Relaxed structures: amorphous Ti0.8La0.2O1.63N0.18 on 4H-SiC

The learned potential PET-MAD made the insulator by melting and quenching. DFT then relaxed each cell, the stacks only partly.

A periodic stack with two interfaces, and hydrogen caps where the channel is cut (C120H24La7N7O68Si120Ti28), relaxed in r2SCAN:
374
Lattice="9.2284 5.328 0 -9.2284 5.328 0 0 0 43.7022" pbc="T T T"
Si -4.552 2.687 0.008
Si 1.558 2.669 0.011
Si 4.594 2.651 0.048
Si -6.162 5.303 0.029
Si 3.076 5.332 0.011
Si 6.161 5.356 0.017
C -3.036 1.781 0.647
C 0.024 1.759 0.595
C -1.541 4.446 0.56
C 4.622 4.442 0.599
C 7.695 4.446 0.606
C -4.611 4.466 0.634
C -6.159 7.089 0.647
C -3.075 7.126 0.626
C -0.028 7.106 0.572
C 3.108 7.112 0.604
C 1.523 9.758 0.599
C 1.543 4.439 0.658
Si -3.065 1.775 2.517
Si 0.004 1.768 2.501
Si -4.614 4.446 2.517
Si -1.54 4.44 2.49
Si 1.537 4.439 2.524
Si 4.617 4.441 2.509
Si -6.156 7.1 2.529
Si -3.071 7.108 2.514
Si -0.011 7.104 2.486
Si 3.083 7.104 2.499
Si -1.533 9.766 2.501
Si 1.532 9.767 2.501
C -1.538 0.888 3.142
C 1.538 0.888 3.142
C -6.152 3.552 3.142
C -3.076 3.552 3.142
C 0 3.552 3.142
C 3.076 3.552 3.142
C 6.152 3.552 3.142
C -4.614 6.216 3.142
C -1.538 6.216 3.142
C 1.538 6.216 3.142
C 4.614 6.216 3.142
C 0 8.88 3.142
Si -1.538 0.888 5.036
Si 1.538 0.888 5.036
Si -6.152 3.552 5.036
Si -3.076 3.552 5.036
Si 0 3.552 5.036
Si 3.076 3.552 5.036
Si 6.152 3.552 5.036
Si -4.614 6.216 5.036
Si -1.538 6.216 5.036
Si 1.538 6.216 5.036
Si 4.614 6.216 5.036
Si 0 8.88 5.036
C -3.076 1.776 5.666
C 0 1.776 5.666
C 3.076 1.776 5.666
C -7.69 4.44 5.666
C -4.614 4.44 5.666
C -1.538 4.44 5.666
C 1.538 4.44 5.666
C 4.614 4.44 5.666
C 7.69 4.44 5.666
C -3.076 7.104 5.666
C 0 7.104 5.666
C 3.076 7.104 5.666
Si -3.076 1.776 7.554
Si 0 1.776 7.554
Si 3.076 1.776 7.554
Si -7.69 4.44 7.554
Si -4.614 4.44 7.554
Si -1.538 4.44 7.554
Si 1.538 4.44 7.554
Si 4.614 4.44 7.554
Si 7.69 4.44 7.554
Si -3.076 7.104 7.554
Si 0 7.104 7.554
Si 3.076 7.104 7.554
C 0 0 8.178
C -4.614 2.664 8.178
C -1.538 2.664 8.178
C 1.538 2.664 8.178
C 4.614 2.664 8.178
C -6.152 5.328 8.178
C -3.076 5.328 8.178
C 0 5.328 8.178
C 3.076 5.328 8.178
C 6.152 5.328 8.178
C -1.538 7.992 8.178
C 1.538 7.992 8.178
Si 0 0 10.071
Si -4.614 2.664 10.071
Si -1.538 2.664 10.071
Si 1.538 2.664 10.071
Si 4.614 2.664 10.071
Si -6.152 5.328 10.071
Si -3.076 5.328 10.071
Si 0 5.328 10.071
Si 3.076 5.328 10.071
Si 6.152 5.328 10.071
Si -1.538 7.992 10.071
Si 1.538 7.992 10.071
C -3.076 1.776 10.702
C 0 1.776 10.702
C 3.076 1.776 10.702
C -7.69 4.44 10.702
C -4.614 4.44 10.702
C -1.538 4.44 10.702
C 1.538 4.44 10.702
C 4.614 4.44 10.702
C 7.69 4.44 10.702
C -3.076 7.104 10.702
C 0 7.104 10.702
C 3.076 7.104 10.702
H -3.076 1.776 11.772
H 0 1.776 11.772
H 3.076 1.776 11.772
H -7.69 4.44 11.772
H -4.614 4.44 11.772
H -1.538 4.44 11.772
H 1.538 4.44 11.772
H 4.614 4.44 11.772
H 7.69 4.44 11.772
H -3.076 7.104 11.772
H 0 7.104 11.772
H 3.076 7.104 11.772
H -3.076 1.776 15.632
H 0 1.776 15.632
H 3.076 1.776 15.632
H -7.69 4.44 15.632
H -4.614 4.44 15.632
H -1.538 4.44 15.632
H 1.538 4.44 15.632
H 4.614 4.44 15.632
H 7.69 4.44 15.632
H -3.076 7.104 15.632
H 0 7.104 15.632
H 3.076 7.104 15.632
C -3.076 1.776 16.702
C 0 1.776 16.702
C 3.076 1.776 16.702
C -7.69 4.44 16.702
C -4.614 4.44 16.702
C -1.538 4.44 16.702
C 1.538 4.44 16.702
C 4.614 4.44 16.702
C 7.69 4.44 16.702
C -3.076 7.104 16.702
C 0 7.104 16.702
C 3.076 7.104 16.702
Si 0 0 17.333
Si -4.614 2.664 17.333
Si -1.538 2.664 17.333
Si 1.538 2.664 17.333
Si 4.614 2.664 17.333
Si -6.152 5.328 17.333
Si -3.076 5.328 17.333
Si 0 5.328 17.333
Si 3.076 5.328 17.333
Si 6.152 5.328 17.333
Si -1.538 7.992 17.333
Si 1.538 7.992 17.333
C 0 0 19.227
C -4.614 2.664 19.227
C -1.538 2.664 19.227
C 1.538 2.664 19.227
C 4.614 2.664 19.227
C -6.152 5.328 19.227
C -3.076 5.328 19.227
C 0 5.328 19.227
C 3.076 5.328 19.227
C 6.152 5.328 19.227
C -1.538 7.992 19.227
C 1.538 7.992 19.227
Si -3.076 1.776 19.85
Si 0 1.776 19.85
Si 3.076 1.776 19.85
Si -7.69 4.44 19.85
Si -4.614 4.44 19.85
Si -1.538 4.44 19.85
Si 1.538 4.44 19.85
Si 4.614 4.44 19.85
Si 7.69 4.44 19.85
Si -3.076 7.104 19.85
Si 0 7.104 19.85
Si 3.076 7.104 19.85
C -3.076 1.776 21.738
C 0 1.776 21.738
C 3.076 1.776 21.738
C -7.69 4.44 21.738
C -4.614 4.44 21.738
C -1.538 4.44 21.738
C 1.538 4.44 21.738
C 4.614 4.44 21.738
C 7.69 4.44 21.738
C -3.076 7.104 21.738
C 0 7.104 21.738
C 3.076 7.104 21.738
Si -1.538 0.888 22.369
Si 1.538 0.888 22.369
Si -6.152 3.552 22.369
Si -3.076 3.552 22.369
Si 0 3.552 22.369
Si 3.076 3.552 22.369
Si 6.152 3.552 22.369
Si -4.614 6.216 22.369
Si -1.538 6.216 22.369
Si 1.538 6.216 22.369
Si 4.614 6.216 22.369
Si 0 8.88 22.369
C -1.538 0.888 24.262
C 1.538 0.888 24.262
C -6.152 3.552 24.262
C -3.076 3.552 24.262
C 0 3.552 24.262
C 3.076 3.552 24.262
C 6.152 3.552 24.262
C -4.614 6.216 24.262
C -1.538 6.216 24.262
C 1.538 6.216 24.262
C 4.614 6.216 24.262
C 0 8.88 24.262
Si -3.08 1.777 24.87
Si 0.002 1.774 24.913
Si 3.075 1.776 24.887
Si -4.616 4.439 24.884
Si -1.541 4.44 24.891
Si 1.54 4.439 24.887
Si 4.609 4.437 24.906
Si -3.078 7.101 24.9
Si 0.001 7.101 24.926
Si 3.078 7.102 24.885
Si -1.534 9.763 24.9
Si 1.534 9.767 24.901
C 6.142 7.102 26.742
C 3.067 1.773 26.775
C -4.627 4.435 26.772
C -1.553 4.433 26.777
C 1.541 4.433 26.759
C 4.603 4.433 26.825
C -3.089 7.095 26.785
C 3.083 7.107 26.76
C -1.534 9.759 26.792
C 1.528 9.77 26.806
C 0.002 1.771 26.857
C 0.002 7.096 26.859
Si -1.569 2.654 27.386
Si 1.556 2.683 27.411
Si -6.157 5.328 27.38
Si -3.097 5.325 27.42
Si 0.003 5.286 27.429
Si 3.049 5.347 27.443
Si 6.158 5.328 27.354
Si -4.619 7.972 27.417
Si 1.564 7.992 27.431
Si 4.614 7.988 27.367
Si -1.566 7.983 27.47
Si -0.01 10.631 27.459
O -1.75 2.652 29.04
O -6.074 5.395 29.04
O 6.203 5.49 28.984
O -4.593 2.681 29.061
O 1.742 2.781 29.081
N 0.002 4.982 29.136
N 2.868 5.492 29.146
O -4.703 7.873 29.068
O -1.714 8.008 29.067
O 1.803 8.059 29.054
O -0.01 10.566 29.122
N -3.142 5.217 29.157
Ti -1.686 4.472 29.995
Ti 3.117 2.001 30.246
Ti -4.83 4.581 30.244
Ti 1.517 4.617 30.165
Ti 6.226 6.83 30.18
Ti 2.987 7.203 30.18
La -2.861 7.687 30.931
Ti -0.074 10.471 30.922
O 4.707 6.249 31.03
O -7.668 6.216 31.22
O -4.914 6.202 31.171
O 3.315 3.501 31.256
O 7.586 6.057 31.265
N -5.714 3.41 31.395
O -2.62 3.447 31.366
O -1.49 5.746 31.378
O 1.74 6.317 31.366
O -0.368 8.668 31.427
O 0.79 3.858 31.832
Ti 3.999 5.002 32.479
Ti 0.409 7.269 32.457
O 5.545 4.389 32.836
Ti -2.125 4.68 32.911
Ti -7.381 6.08 33.066
O -9.053 5.294 33.167
O -3.087 6.231 33.195
O 4.235 6.699 33.428
O 1.579 8.186 33.357
Ti 3.675 8.467 33.368
O -0.163 5.645 33.455
O -3.806 3.819 33.625
Ti 0.869 3.887 33.622
La 6.627 6.665 33.664
O -1.035 3.186 33.831
O -5.954 5.234 33.819
O 1.552 2.168 34.05
O 2.857 4.464 34.006
O -0.908 7.812 34.103
Ti -4.203 5.702 34.636
Ti -0.246 9.47 34.588
O -4.687 7.56 34.786
O 7.515 4.946 35.14
Ti -0.742 6.263 35.237
O 3.371 8.419 35.286
N -2.34 5.092 35.365
Ti 3.869 3.662 35.529
O 0.366 4.487 35.511
O -2.523 2.088 35.936
Ti -1.07 3.216 36.021
O 0.883 9.724 35.987
O 0.672 6.92 36.193
Ti 2.105 8.095 36.433
O -4.583 5.709 36.514
O 2.641 3.121 36.682
O -0.029 1.885 36.828
O 4.981 4.338 36.975
O -1.728 6.958 37.044
Ti -2.849 5.319 37.205
La -7.013 6.193 37.206
La 7.391 5.73 37.431
O 2.973 6.697 37.4
O -1.256 4.235 37.575
La 1.173 4.914 37.746
O -6.63 3.881 37.884
O -3.712 3.865 38.208
Ti 4.146 7.945 38.322
O 5.304 6.331 38.74
Ti 4.579 4.682 38.779
Ti -1.094 7.402 38.754
O 0.501 6.787 39.136
O -0.798 9.186 39.158
O 2.868 4.479 39.475
O -2.358 6.282 39.529
O -1.358 1.042 39.834
O 1.598 0.968 39.793
O 0.316 3.501 39.84
O 5.881 3.811 39.814
O -4.898 6.797 39.817
O 3.755 8.192 39.964
La 1.543 9.034 40.273
La -3.002 3.573 40.544
Ti 0.025 1.92 40.681
Ti 7.331 4.599 40.897
Ti -3.262 7.182 40.944
Ti -6.225 6.825 41.001
Ti 1.601 4.457 41.109
N 1.631 2.691 41.943
O 9.105 5.294 41.943
N -1.843 8.21 41.851
O -1.294 2.63 42.024
O 0.203 5.218 42.035
O -3.107 5.571 42.028
O 2.966 5.2 42.086
O -6.224 5.322 42.052
O 6.246 5.426 42.071
O -4.746 7.791 42.1
O 1.503 7.919 42.094
O -4.254 2.839 42.15
Si -1.569 8.024 43.608
Si -0.011 10.639 43.631
Si -1.496 2.651 43.67
Si 0.026 5.326 43.674
Si -3.089 5.369 43.698
Si 1.544 7.967 43.689

A periodic stack with two interfaces, and hydrogen caps where the channel is cut (C120H24La7N7O68Si120Ti28), relaxed in r2SCAN:
374
Lattice="9.2284 5.328 0 -9.2284 5.328 0 0 0 43.6923" pbc="T T T"
Si -1.519 2.652 0.05
Si -9.209 5.319 0.035
Si 0.023 5.335 0.012
Si 3.107 5.343 0.009
Si 6.17 5.339 0.028
Si -1.502 7.977 0.002
Si 1.549 7.99 0.029
C -3.069 1.787 0.64
C 0.019 1.767 0.641
C -7.667 4.441 0.615
C -4.592 4.434 0.628
C -1.522 4.438 0.62
C 1.566 4.444 0.61
C 4.631 4.444 0.614
C -6.151 7.101 0.587
C -3.058 7.107 0.603
C 3.098 7.119 0.613
C -1.525 9.759 0.621
C 0.025 7.102 0.658
Si -3.078 1.78 2.521
Si 0.006 1.772 2.522
Si 3.074 1.775 2.493
Si -7.686 4.441 2.514
Si -4.608 4.437 2.513
Si -1.537 4.44 2.514
Si 1.544 4.44 2.507
Si 4.616 4.439 2.507
Si -3.073 7.104 2.5
Si 0.004 7.101 2.526
Si 3.081 7.107 2.511
Si -1.538 9.763 2.515
C -1.538 0.888 3.142
C 1.538 0.888 3.142
C -6.152 3.552 3.142
C -3.076 3.552 3.142
C 0 3.552 3.142
C 3.076 3.552 3.142
C 6.152 3.552 3.142
C -4.614 6.216 3.142
C -1.538 6.216 3.142
C 1.538 6.216 3.142
C 4.614 6.216 3.142
C 0 8.88 3.142
Si -1.538 0.888 5.036
Si 1.538 0.888 5.036
Si -6.152 3.552 5.036
Si -3.076 3.552 5.036
Si 0 3.552 5.036
Si 3.076 3.552 5.036
Si 6.152 3.552 5.036
Si -4.614 6.216 5.036
Si -1.538 6.216 5.036
Si 1.538 6.216 5.036
Si 4.614 6.216 5.036
Si 0 8.88 5.036
C -3.076 1.776 5.666
C 0 1.776 5.666
C 3.076 1.776 5.666
C -7.69 4.44 5.666
C -4.614 4.44 5.666
C -1.538 4.44 5.666
C 1.538 4.44 5.666
C 4.614 4.44 5.666
C 7.69 4.44 5.666
C -3.076 7.104 5.666
C 0 7.104 5.666
C 3.076 7.104 5.666
Si -3.076 1.776 7.554
Si 0 1.776 7.554
Si 3.076 1.776 7.554
Si -7.69 4.44 7.554
Si -4.614 4.44 7.554
Si -1.538 4.44 7.554
Si 1.538 4.44 7.554
Si 4.614 4.44 7.554
Si 7.69 4.44 7.554
Si -3.076 7.104 7.554
Si 0 7.104 7.554
Si 3.076 7.104 7.554
C 0 0 8.178
C -4.614 2.664 8.178
C -1.538 2.664 8.178
C 1.538 2.664 8.178
C 4.614 2.664 8.178
C -6.152 5.328 8.178
C -3.076 5.328 8.178
C 0 5.328 8.178
C 3.076 5.328 8.178
C 6.152 5.328 8.178
C -1.538 7.992 8.178
C 1.538 7.992 8.178
Si 0 0 10.071
Si -4.614 2.664 10.071
Si -1.538 2.664 10.071
Si 1.538 2.664 10.071
Si 4.614 2.664 10.071
Si -6.152 5.328 10.071
Si -3.076 5.328 10.071
Si 0 5.328 10.071
Si 3.076 5.328 10.071
Si 6.152 5.328 10.071
Si -1.538 7.992 10.071
Si 1.538 7.992 10.071
C -3.076 1.776 10.702
C 0 1.776 10.702
C 3.076 1.776 10.702
C -7.69 4.44 10.702
C -4.614 4.44 10.702
C -1.538 4.44 10.702
C 1.538 4.44 10.702
C 4.614 4.44 10.702
C 7.69 4.44 10.702
C -3.076 7.104 10.702
C 0 7.104 10.702
C 3.076 7.104 10.702
H -3.076 1.776 11.772
H 0 1.776 11.772
H 3.076 1.776 11.772
H -7.69 4.44 11.772
H -4.614 4.44 11.772
H -1.538 4.44 11.772
H 1.538 4.44 11.772
H 4.614 4.44 11.772
H 7.69 4.44 11.772
H -3.076 7.104 11.772
H 0 7.104 11.772
H 3.076 7.104 11.772
H -3.076 1.776 15.632
H 0 1.776 15.632
H 3.076 1.776 15.632
H -7.69 4.44 15.632
H -4.614 4.44 15.632
H -1.538 4.44 15.632
H 1.538 4.44 15.632
H 4.614 4.44 15.632
H 7.69 4.44 15.632
H -3.076 7.104 15.632
H 0 7.104 15.632
H 3.076 7.104 15.632
C -3.076 1.776 16.702
C 0 1.776 16.702
C 3.076 1.776 16.702
C -7.69 4.44 16.702
C -4.614 4.44 16.702
C -1.538 4.44 16.702
C 1.538 4.44 16.702
C 4.614 4.44 16.702
C 7.69 4.44 16.702
C -3.076 7.104 16.702
C 0 7.104 16.702
C 3.076 7.104 16.702
Si 0 0 17.333
Si -4.614 2.664 17.333
Si -1.538 2.664 17.333
Si 1.538 2.664 17.333
Si 4.614 2.664 17.333
Si -6.152 5.328 17.333
Si -3.076 5.328 17.333
Si 0 5.328 17.333
Si 3.076 5.328 17.333
Si 6.152 5.328 17.333
Si -1.538 7.992 17.333
Si 1.538 7.992 17.333
C 0 0 19.227
C -4.614 2.664 19.227
C -1.538 2.664 19.227
C 1.538 2.664 19.227
C 4.614 2.664 19.227
C -6.152 5.328 19.227
C -3.076 5.328 19.227
C 0 5.328 19.227
C 3.076 5.328 19.227
C 6.152 5.328 19.227
C -1.538 7.992 19.227
C 1.538 7.992 19.227
Si -3.076 1.776 19.85
Si 0 1.776 19.85
Si 3.076 1.776 19.85
Si -7.69 4.44 19.85
Si -4.614 4.44 19.85
Si -1.538 4.44 19.85
Si 1.538 4.44 19.85
Si 4.614 4.44 19.85
Si 7.69 4.44 19.85
Si -3.076 7.104 19.85
Si 0 7.104 19.85
Si 3.076 7.104 19.85
C -3.076 1.776 21.738
C 0 1.776 21.738
C 3.076 1.776 21.738
C -7.69 4.44 21.738
C -4.614 4.44 21.738
C -1.538 4.44 21.738
C 1.538 4.44 21.738
C 4.614 4.44 21.738
C 7.69 4.44 21.738
C -3.076 7.104 21.738
C 0 7.104 21.738
C 3.076 7.104 21.738
Si -1.538 0.888 22.369
Si 1.538 0.888 22.369
Si -6.152 3.552 22.369
Si -3.076 3.552 22.369
Si 0 3.552 22.369
Si 3.076 3.552 22.369
Si 6.152 3.552 22.369
Si -4.614 6.216 22.369
Si -1.538 6.216 22.369
Si 1.538 6.216 22.369
Si 4.614 6.216 22.369
Si 0 8.88 22.369
C -1.538 0.888 24.262
C 1.538 0.888 24.262
C -6.152 3.552 24.262
C -3.076 3.552 24.262
C 0 3.552 24.262
C 3.076 3.552 24.262
C 6.152 3.552 24.262
C -4.614 6.216 24.262
C -1.538 6.216 24.262
C 1.538 6.216 24.262
C 4.614 6.216 24.262
C 0 8.88 24.262
Si -3.074 1.774 24.885
Si -0.002 1.773 24.897
Si 3.067 1.772 24.91
Si -4.619 4.439 24.867
Si -1.537 4.434 24.882
Si 1.535 4.442 24.896
Si 4.61 4.44 24.908
Si 7.681 4.446 24.88
Si -3.073 7.104 24.891
Si -0.001 7.096 24.897
Si 3.076 7.102 24.887
Si 1.532 9.769 24.913
C -4.634 4.437 26.736
C 7.65 4.461 26.744
C -0.013 1.771 26.782
C 3.046 1.764 26.818
C -1.554 4.419 26.764
C 1.517 4.448 26.781
C 4.588 4.441 26.813
C -3.071 7.099 26.784
C -0.014 7.087 26.795
C 3.071 7.104 26.776
C 6.143 7.104 26.78
C 1.509 9.764 26.835
Si -4.619 2.669 27.346
Si -3.091 5.307 27.325
Si -1.546 2.647 27.403
Si 1.506 2.679 27.418
Si -6.163 5.307 27.424
Si -0.034 5.302 27.429
Si 3.039 5.332 27.424
Si 6.12 5.339 27.415
Si 9.172 5.329 27.434
Si -4.626 7.971 27.424
Si -1.532 8.034 27.366
Si 1.523 7.973 27.405
O -4.543 2.73 29.015
O 1.326 2.827 29.046
O -3.145 5.187 28.989
O 8.936 5.318 29.039
O 1.571 7.817 29.038
O -4.614 7.911 29.017
O -1.44 8.207 28.987
O -1.517 2.642 29.081
O -5.988 5.145 29.063
O -0.167 5.159 29.078
O 2.96 5.411 29.075
O 6.109 5.462 29.091
Ti -0.13 3.422 30.067
Ti -4.56 4.596 30.052
Ti 7.655 4.535 30.212
Ti 2.358 6.805 30.322
Ti 5.615 7.018 30.43
La -1.864 6.575 30.645
La 4.154 3.76 30.822
O -2.78 8.748 31.014
O -4.227 5.925 31.207
N 4.118 6.31 31.212
O -1.395 4.293 31.345
O 1.173 5.894 31.415
O -0.283 9.346 31.449
O -3.95 3.23 31.468
O 6.956 6.099 31.502
O 0.523 2.6 31.597
N 2.496 8.405 31.687
Ti 1.097 9.336 32.56
Ti 3.8 7.584 32.701
N 3.189 2.737 32.934
Ti -1.303 4.099 33.144
O 5.153 4.716 33.094
O -7.498 5.675 33.061
O -1.033 6.28 33.053
Ti 1.443 2.28 33.176
Ti 0.911 6.083 33.227
Ti 6.601 5.875 33.349
La -4.925 5.789 33.391
O -3.25 7.668 33.559
O -1.823 2.396 33.787
N 0.509 4.263 33.832
O 2.653 6.464 33.801
O 0.492 8.062 33.779
O -2.806 4.715 34.139
Ti -1.552 7.87 34.058
O -5.15 3.572 34.158
Ti 4.352 3.545 34.263
O 7.672 4.641 34.278
O 5.221 6.777 34.325
Ti -3.459 3.173 34.916
O 1.393 2.064 35.127
O -4.897 7.131 35.418
O 3.001 4.075 35.516
Ti 0.789 3.964 35.836
O 5.579 4.075 35.773
O -1.666 7.554 35.814
La 3.321 6.409 36.098
O 1.092 5.738 36.227
Ti 7.401 4.732 36.277
Ti 2.645 2.046 36.548
O -0.862 4.11 36.591
O 6.978 6.373 36.585
O -3.987 3.423 36.656
Ti -3.684 7.764 36.762
O -0.081 9.895 36.927
O -6.351 5.478 37.209
O 2.026 8.005 37.291
O 1.479 2.987 37.458
O -3.168 5.974 37.469
La -0.622 6.346 37.67
Ti 1.497 9.595 37.727
O 4.122 2.559 37.837
O -2.465 8.959 37.838
Ti -4.563 4.992 38.062
La -2.02 2.781 38.195
O -3.988 3.733 39.296
Ti -2.786 9.031 39.627
O 1.401 9.631 39.592
O -1.259 4.771 39.714
O -5.124 5.782 39.655
O -2.607 7.272 39.815
O -0.386 2.025 39.853
O 4.772 4.447 39.928
N 1.485 4.519 39.916
O 6.299 6.602 39.87
O 3.262 6.77 39.862
O 0.202 7.203 39.919
O -1.223 9.845 40.084
La 3.197 2.595 40.311
Ti 1.678 6.124 40.741
Ti 0.093 3.749 40.819
Ti 4.672 6.176 40.763
Ti 0.331 8.911 40.829
Ti -1.408 0.991 40.963
Ti -4.548 4.539 41.011
Ti -1.615 6.16 40.989
N -3.065 5.297 41.924
O -4.561 2.705 41.982
O 1.413 2.745 42.018
O 4.589 2.678 42.045
O -5.983 5.205 42.042
N 0.013 5.355 41.973
O 3.158 5.492 42.045
O -1.414 2.553 42.097
O 6.208 5.502 42.087
O -1.343 7.878 42.055
O 1.488 8.001 42.06
O -0.023 10.583 42.067
Si -4.601 7.994 43.646
Si -4.589 2.671 43.662
Si 1.536 2.669 43.664
Si -6.118 5.317 43.679
Si -3.064 5.327 43.683
